Relaxed crystal structures

CoHPO3 (R-3), relaxed in r2SCAN+U+rVV10:
{"group": "R-3", "cell": {"a": 4.889, "c": 18.783}, "sites": [["Co", "6c", 0, 0, 0.3343], ["P", "6c", 0, 0, 0.088], ["H", "6c", 0, 0, 0.1623], ["O", "18f", 0.3026, 0.0015, 0.0642]]}

CoHPO3·H2O (Pmn21), relaxed in r2SCAN+U+rVV10:
{"group": "Pmn2_1", "cell": {"a": 5.648, "b": 7.223, "c": 4.753}, "sites": [["Co", "2a", 0, 0.9656, 0], ["P", "2a", 0, 0.2275, 0.4316], ["H", "2a", 0, 0.4175, 0.3743], ["O", "2a", 0, 0.2004, 0.7459], ["O", "4b", 0.218, 0.1418, 0.2812], ["O", "2a", 0, 0.7593, 0.3052], ["H", "4b", 0.1377, 0.7669, 0.4286]]}

CoHPO3·H2O (Ama2), relaxed in r2SCAN+U+rVV10:
{"group": "Ama2", "cell": {"a": 5.645, "b": 12.914, "c": 4.762}, "sites": [["Co", "4b", 0.25, 0.2312, 0], ["P", "4b", 0.25, 0.3772, 0.432], ["H", "4b", 0.25, 0.4837, 0.3777], ["O", "4b", 0.25, 0.361, 0.745], ["O", "8c", 0.4685, 0.3301, 0.2809], ["O", "4b", 0.25, 0.1159, 0.3029], ["H", "8c", 0.3881, 0.1179, 0.4256]]}

MgHPO3·H2O (Ama2), relaxed in r2SCAN+U+rVV10:
{"group": "Ama2", "cell": {"a": 5.632, "b": 13.017, "c": 4.742}, "sites": [["Mg", "4b", 0.25, 0.235, 0], ["P", "4b", 0.25, 0.3753, 0.4369], ["H", "4b", 0.25, 0.4805, 0.3764], ["O", "4b", 0.25, 0.3616, 0.7527], ["O", "8c", 0.4681, 0.3268, 0.2906], ["O", "4b", 0.25, 0.1159, 0.2942], ["H", "8c", 0.3881, 0.1135, 0.4168]]}

CoHPO3·H2O (Pnma), relaxed in r2SCAN+U+rVV10:
{"group": "Pnma", "cell": {"a": 12.679, "b": 5.639, "c": 4.779}, "sites": [["Co", "4c", 0.231, 0.25, 0.1268], ["H", "4c", 0.4877, 0.25, 0.5077], ["H", "8d", 0.1138, 0.1117, 0.5486], ["P", "4c", 0.3791, 0.25, 0.5591], ["O", "4c", 0.1124, 0.25, 0.4264], ["O", "4c", 0.3624, 0.25, 0.871], ["O", "8d", 0.1685, 0.5314, 0.9076]]}

CoHPO3·H2O (P1), relaxed in r2SCAN+U+rVV10:
{"group": "P1", "cell": {"a": 5.293, "b": 5.451, "c": 5.098, "alpha": 61.54, "beta": 90.72, "gamma": 121.79}, "sites": [["Co", "1a", 0.9593, 0.9185, 0.1222], ["P", "1a", 0.3504, 0.7003, 0.8979], ["H", "1a", 0.4047, 0.776, 0.591], ["O", "1a", 0.2409, 0.3312, 0.1281], ["O", "1a", 0.6595, 0.9652, -0.0905], ["O", "1a", 0.1034, 0.7598, -0.0669], ["O", "1a", 0.771, 0.5834, 0.5838], ["H", "1a", 0.8887, 0.6762, 0.7047], ["H", "1a", 0.7225, 0.3502, 0.689]]}
